Relaxed point defects in Cu6ZnO8 (Fm-3m)

Each is one defect in a periodic cell, named by the atoms that it adds and removes. Nearby atoms may have rearranged, and its site needn't be the most stable one. Unless it was free, the lattice is the bulk crystal's, which may come from another functional.

One O vacancy (Cu36O47Zn6, net moment 10.5 μB), relaxed in r2SCAN:
89
Lattice="-4.4757 -4.4757 9.0041 0 0 18.0082 -17.9989 -4.3797 13.5062" pbc="T T T"
O -3.196 -1.302 5.702
Cu -4.511 -2.167 6.732
O -3.247 -3.222 7.679
O -5.792 -3.129 7.717
O -1.278 -1.254 7.679
Cu -6.767 -2.217 9.017
Zn -0.018 -0.016 8.973
O -5.764 -3.199 10.249
O -12.214 -3.159 10.376
Cu -6.687 -4.505 11.215
Cu -11.205 -4.438 11.336
Cu -9.004 -2.223 11.338
Cu -4.494 -2.238 11.251
O -7.684 -3.269 12.187
O -3.229 -1.262 12.228
O -10.237 -3.201 12.451
Zn -8.882 -4.556 13.417
Cu -6.803 -2.23 13.513
Cu -2.259 -2.227 13.517
O -10.222 -5.51 14.773
O -7.919 -3.218 14.759
O -3.251 -1.221 14.774
Cu -6.795 -4.455 15.729
Cu -4.534 -2.206 15.746
Cu -13.491 -6.659 15.795
Cu -15.742 -4.398 15.772
Cu -11.255 -4.363 15.761
O -5.823 -3.174 16.721
O -3.248 -3.206 16.687
O -12.246 -3.149 16.717
O -1.263 -1.222 16.688
O -14.759 -5.661 16.764
O -12.228 -5.723 16.792
Zn -13.5 -4.432 18.048
Cu -6.738 -2.198 18.016
Cu -15.723 -6.65 18.073
O -5.759 -3.201 19.249
O -12.206 -5.746 19.309
O -12.249 -3.186 19.319
O -14.753 -5.672 19.384
Cu -4.451 -2.277 20.219
Cu -17.984 -6.624 20.269
Cu -11.241 -4.458 20.279
Cu -6.723 -4.471 20.256
Cu -15.774 -4.39 20.271
Cu -8.976 -2.203 20.277
O -16.734 -5.651 21.24
O -10.249 -5.736 21.232
O -7.698 -3.187 21.24
O -3.146 -1.334 21.175
O -10.264 -3.173 21.25
Cu -20.246 -6.63 22.488
Zn -8.988 -4.444 22.512
Cu -6.73 -2.157 22.527
Cu -15.727 -6.685 22.601
O -21.216 -7.616 23.796
O -19.249 -5.658 23.791
O -16.703 -5.722 23.811
O -10.305 -5.702 23.805
O -10.279 -3.153 23.805
O -7.732 -3.129 23.817
Cu -17.997 -6.652 24.767
Cu -13.544 -6.681 24.762
Cu -15.728 -4.437 24.752
Cu -11.238 -4.424 24.797
Cu -6.75 -4.421 24.757
O -14.767 -5.716 25.718
O -19.27 -7.586 25.757
O -12.182 -5.69 25.784
O -12.21 -3.154 25.769
Cu -15.734 -6.672 27.034
Zn -13.459 -4.435 27.044
O -19.287 -7.598 28.297
O -14.726 -5.687 28.315
O -12.16 -5.713 28.31
Cu -17.992 -6.638 29.267
Cu -15.739 -4.408 29.263
O -10.166 -5.758 30.203
O -16.702 -5.688 30.253
Cu -15.716 -6.663 31.52
Cu -20.225 -6.627 31.483
Zn -17.984 -4.38 31.489
O -21.188 -7.656 32.768
O -19.21 -5.667 32.775
O -16.673 -5.685 32.793
Cu -17.95 -6.658 33.767
O -19.225 -7.652 34.732
Cu -20.194 -6.668 35.989
O -19.23 -7.609 37.29
